Relaxed point defects in Ti2GeSi3 (Pmmn)

Each is one defect in a periodic cell, named by the atoms that it adds and removes. Nearby atoms may have rearranged, and its site needn't be the most stable one. Unless it was free, the lattice is the bulk crystal's, which may come from another functional.

Ir in place of one Ti atom (Ge16IrSi48Ti31), relaxed in r2SCAN:
96
Lattice="7.1059 -7.164 0 0 -14.3279 0 0 -28.6558 -13.816" pbc="T T T"
Ti 0.888 -38.474 -11.862
Ti 0.888 -27.793 -11.862
Ti 4.439 -42.083 -11.839
Ti 4.439 -38.511 -11.839
Ti 0.888 -34.925 -11.828
Ti 4.443 -34.919 -11.839
Ti 0.888 -31.341 -11.828
Ti 4.443 -31.347 -11.839
Ge 6.213 -40.297 -11.18
Ge 2.665 -36.72 -11.151
Ge 6.218 -36.71 -11.151
Ge 2.67 -33.133 -11.18
Ge 6.242 -33.133 -11.204
Ge 6.218 -29.556 -11.151
Ge 2.665 -29.546 -11.151
Ge 2.64 -25.969 -11.204
Si 6.202 -38.514 -9.492
Si 2.68 -34.916 -9.492
Si 6.316 -34.87 -9.472
Si 2.68 -31.35 -9.492
Si 6.316 -31.396 -9.472
Si 6.202 -27.752 -9.492
Si 2.566 -27.706 -9.472
Si 2.566 -24.232 -9.472
Ti 4.441 -36.715 -8.909
Ti 0.888 -33.133 -8.91
Ti 4.447 -33.133 -8.908
Ti 0.888 -29.598 -8.909
Ti 4.441 -29.551 -8.909
Ti 4.436 -25.969 -8.908
Ti 0.888 -22.341 -8.909
Ir 0.888 -25.969 -8.318
Si 4.445 -31.342 -6.926
Si 2.665 -29.556 -6.925
Si 6.217 -29.547 -6.925
Si 4.437 -27.76 -6.926
Si 6.214 -25.969 -6.925
Si 4.437 -24.178 -6.926
Si 2.665 -22.383 -6.925
Si 6.217 -22.392 -6.925
Si 0.888 -20.588 -6.919
Si 4.445 -20.596 -6.926
Si 2.668 -18.805 -6.925
Si 0.888 -17.023 -6.919
Si 6.15 -33.133 -6.802
Si 0.888 -27.839 -6.826
Si 2.732 -25.969 -6.802
Si 0.888 -24.099 -6.826
Ti 6.216 -27.761 -4.933
Ti 2.673 -24.165 -4.915
Ti 6.216 -24.177 -4.933
Ti 2.666 -20.597 -4.933
Ti 6.21 -20.609 -4.915
Ti 2.666 -17.013 -4.933
Ti 6.21 -17.001 -4.915
Ti 2.673 -13.445 -4.915
Si 0.888 -18.805 -4.351
Si 0.888 -11.641 -4.364
Si 4.449 -25.969 -4.332
Si 0.888 -22.378 -4.332
Si 4.441 -22.387 -4.342
Si 4.433 -18.805 -4.332
Si 0.888 -15.233 -4.332
Si 4.441 -15.223 -4.342
Ge 4.446 -24.176 -2.652
Ge 0.888 -20.591 -2.658
Ge 4.437 -20.599 -2.652
Ge 0.888 -17.019 -2.658
Ge 4.437 -17.012 -2.652
Ge 0.888 -13.43 -2.666
Ge 4.446 -13.435 -2.652
Ge 0.888 -9.853 -2.666
Ti 6.22 -22.388 -2.008
Ti 2.664 -18.805 -2.004
Ti 6.216 -18.805 -2.018
Ti 2.663 -15.224 -2.008
Ti 6.22 -15.223 -2.008
Ti 2.666 -11.641 -2.018
Ti 6.219 -11.641 -2.004
Ti 2.663 -8.059 -2.008
Si 6.212 -20.592 -0.02
Si 4.441 -18.805 -0.017
Si 2.665 -17.01 -0.005
Si 6.212 -17.019 -0.02
Si 0.888 -15.215 -0.011
Si 4.441 -15.223 -0.005
Si 2.67 -13.428 -0.02
Si 6.217 -13.437 -0.005
Si 0.888 -11.641 -0.027
Si 4.441 -11.641 -0.017
Si 2.67 -9.855 -0.02
Si 6.217 -9.846 -0.005
Si 0.888 -8.068 -0.011
Si 4.441 -8.059 -0.005
Si 2.665 -6.273 -0.005
Si 0.888 -4.477 -0.006

Ir in place of one Ge atom (Ge15IrSi48Ti32), relaxed in r2SCAN:
96
Lattice="7.1059 -7.164 0 0 -14.3279 0 0 -28.6558 -13.816" pbc="T T T"
Si 6.216 -42.088 -13.812
Si 2.666 -34.924 -13.812
Ti 4.442 -42.088 -11.813
Ti 0.888 -38.5 -11.812
Ti 4.441 -38.506 -11.811
Ti 0.888 -34.924 -11.811
Ti 4.44 -34.924 -11.813
Ti 0.888 -31.349 -11.812
Ti 4.441 -31.342 -11.811
Ti 0.888 -27.76 -11.839
Ge 6.217 -40.297 -11.163
Ge 2.666 -36.715 -11.163
Ge 6.226 -36.711 -11.173
Ge 2.666 -33.133 -11.163
Ge 6.226 -33.138 -11.173
Ge 6.217 -29.551 -11.163
Ge 2.656 -29.547 -11.173
Ge 2.656 -25.974 -11.173
Si 6.221 -38.501 -9.479
Si 2.667 -34.924 -9.479
Si 6.217 -34.924 -9.474
Si 2.661 -31.337 -9.479
Si 6.221 -31.347 -9.479
Si 2.665 -27.76 -9.474
Si 6.216 -27.76 -9.479
Si 2.661 -24.183 -9.479
Ti 4.44 -36.718 -8.898
Ti 0.888 -33.132 -8.894
Ti 4.44 -33.13 -8.898
Ti 4.442 -29.554 -8.898
Ti 0.888 -29.546 -8.888
Ti 0.888 -25.975 -8.888
Ti 4.442 -25.967 -8.898
Ti 0.888 -22.389 -8.894
Si 6.212 -33.144 -6.893
Si 4.441 -31.342 -6.906
Si 6.222 -29.559 -6.907
Si 2.67 -29.54 -6.893
Si 0.888 -27.76 -6.867
Si 4.451 -27.76 -6.918
Si 2.67 -25.98 -6.893
Si 6.222 -25.961 -6.907
Si 0.888 -24.19 -6.903
Si 4.441 -24.178 -6.906
Si 2.66 -22.395 -6.907
Si 6.212 -22.376 -6.893
Si 0.888 -20.596 -6.917
Si 4.431 -20.596 -6.918
Si 2.66 -18.797 -6.907
Si 0.888 -17.003 -6.903
Ti 6.216 -27.76 -4.931
Ti 2.653 -24.19 -4.919
Ti 6.229 -24.167 -4.919
Ti 2.666 -20.596 -4.931
Ti 6.182 -20.596 -4.929
Ti 2.653 -17.003 -4.919
Ti 6.229 -17.026 -4.919
Ti 2.7 -13.432 -4.929
Si 0.888 -22.384 -4.355
Si 0.888 -18.808 -4.355
Si 4.444 -25.959 -4.337
Si 4.438 -22.398 -4.337
Si 4.438 -18.795 -4.337
Si 4.444 -15.234 -4.337
Si 0.888 -15.151 -4.173
Si 0.888 -11.713 -4.173
Ge 0.888 -20.596 -2.676
Ge 4.457 -20.596 -2.669
Ge 0.888 -17.048 -2.664
Ge 4.426 -13.432 -2.669
Ge 0.888 -9.817 -2.664
Ge 4.441 -24.178 -2.649
Ge 4.441 -17.014 -2.649
Ir 0.888 -13.432 -2.592
Ti 6.174 -22.433 -2.008
Ti 2.668 -18.82 -1.995
Ti 6.174 -18.76 -2.008
Ti 2.708 -15.269 -2.008
Ti 6.215 -15.208 -1.995
Ti 6.215 -11.656 -1.995
Ti 2.708 -11.596 -2.008
Ti 2.668 -8.044 -1.995
Si 6.243 -20.596 -0.07
Si 0.888 -15.2 -0.066
Si 2.64 -13.432 -0.07
Si 0.888 -11.665 -0.066
Si 4.443 -18.805 -0.005
Si 2.664 -17.016 -0.008
Si 6.218 -17.013 -0.008
Si 4.439 -15.224 -0.005
Si 4.439 -11.641 -0.005
Si 6.218 -9.852 -0.008
Si 2.664 -9.849 -0.008
Si 0.888 -8.06 0.001
Si 4.443 -8.06 -0.005
Si 0.888 -4.477 0.001

Ir in place of one Si atom (Ge16IrSi47Ti32), relaxed in r2SCAN:
96
Lattice="7.1059 -7.164 0 0 -14.3279 0 0 -28.6558 -13.816" pbc="T T T"
Si 2.664 -45.653 -13.813
Si 6.218 -45.688 -13.813
Si 0.888 -40.309 -13.808
Si 2.664 -38.524 -13.813
Si 6.218 -38.489 -13.813
Si 0.888 -29.54 -13.808
Ti 4.463 -42.088 -11.845
Ti 0.888 -38.52 -11.811
Ti 4.441 -38.506 -11.808
Ti 0.888 -34.924 -11.828
Ti 4.42 -34.924 -11.845
Ti 0.888 -31.328 -11.811
Ti 4.441 -31.342 -11.808
Ti 0.888 -27.76 -11.813
Ge 6.22 -40.299 -11.195
Ge 2.662 -36.714 -11.195
Ge 2.662 -33.135 -11.195
Ge 6.22 -29.55 -11.195
Ge 6.211 -36.646 -11.061
Ge 6.211 -33.202 -11.061
Ge 2.672 -29.482 -11.061
Ge 2.672 -26.038 -11.061
Si 6.186 -38.546 -9.507
Si 2.684 -34.924 -9.503
Si 2.697 -31.382 -9.507
Si 6.186 -31.303 -9.507
Si 6.198 -27.76 -9.503
Si 2.697 -24.139 -9.507
Si 6.357 -34.924 -9.102
Si 2.525 -27.76 -9.102
Ti 0.888 -29.749 -8.968
Ti 0.888 -25.771 -8.968
Ti 4.445 -36.707 -8.895
Ti 0.888 -33.158 -8.909
Ti 4.445 -33.141 -8.895
Ti 4.437 -29.543 -8.895
Ti 4.437 -25.977 -8.895
Ti 0.888 -22.363 -8.909
Ir 0.888 -27.76 -7.138
Si 6.263 -33.158 -6.906
Si 4.441 -31.342 -6.916
Si 2.619 -29.526 -6.906
Si 6.211 -29.542 -6.914
Si 4.435 -27.76 -6.894
Si 2.619 -25.994 -6.906
Si 6.211 -25.978 -6.914
Si 4.441 -24.178 -6.916
Si 0.888 -24.14 -6.914
Si 2.672 -22.378 -6.914
Si 6.263 -22.362 -6.906
Si 0.888 -20.596 -6.909
Si 4.448 -20.596 -6.894
Si 2.672 -18.814 -6.914
Si 0.888 -17.052 -6.914
Ti 6.221 -27.76 -4.913
Ti 2.666 -24.163 -4.922
Ti 6.216 -24.193 -4.922
Ti 2.661 -20.596 -4.913
Ti 6.174 -20.596 -4.891
Ti 2.666 -17.029 -4.922
Ti 6.216 -17 -4.922
Ti 2.709 -13.432 -4.891
Si 0.888 -15.206 -4.498
Si 0.888 -11.659 -4.498
Si 4.443 -25.967 -4.337
Si 0.888 -22.385 -4.335
Si 4.44 -22.389 -4.337
Si 0.888 -18.808 -4.335
Si 4.44 -18.803 -4.337
Si 4.443 -15.225 -4.337
Ge 4.441 -24.178 -2.652
Ge 0.888 -20.596 -2.652
Ge 0.888 -16.979 -2.703
Ge 4.441 -17.014 -2.652
Ge 0.888 -13.432 -2.742
Ge 0.888 -9.885 -2.703
Ge 4.429 -20.596 -2.649
Ge 4.454 -13.432 -2.649
Ti 6.216 -22.384 -2.002
Ti 2.656 -18.797 -1.997
Ti 6.216 -18.808 -2.002
Ti 2.666 -15.22 -2.002
Ti 6.226 -15.232 -1.997
Ti 2.666 -11.644 -2.002
Ti 6.226 -11.633 -1.997
Ti 2.656 -8.068 -1.997
Si 6.217 -20.596 -0.004
Si 4.441 -15.226 0.001
Si 2.666 -13.432 -0.004
Si 6.223 -13.432 -0.009
Si 4.441 -11.639 0.001
Si 0.888 -8.076 0.001
Si 4.441 -8.062 0.001
Si 2.66 -6.268 -0.009
Si 0.888 -4.461 0.001
Si 4.441 -4.475 0.001
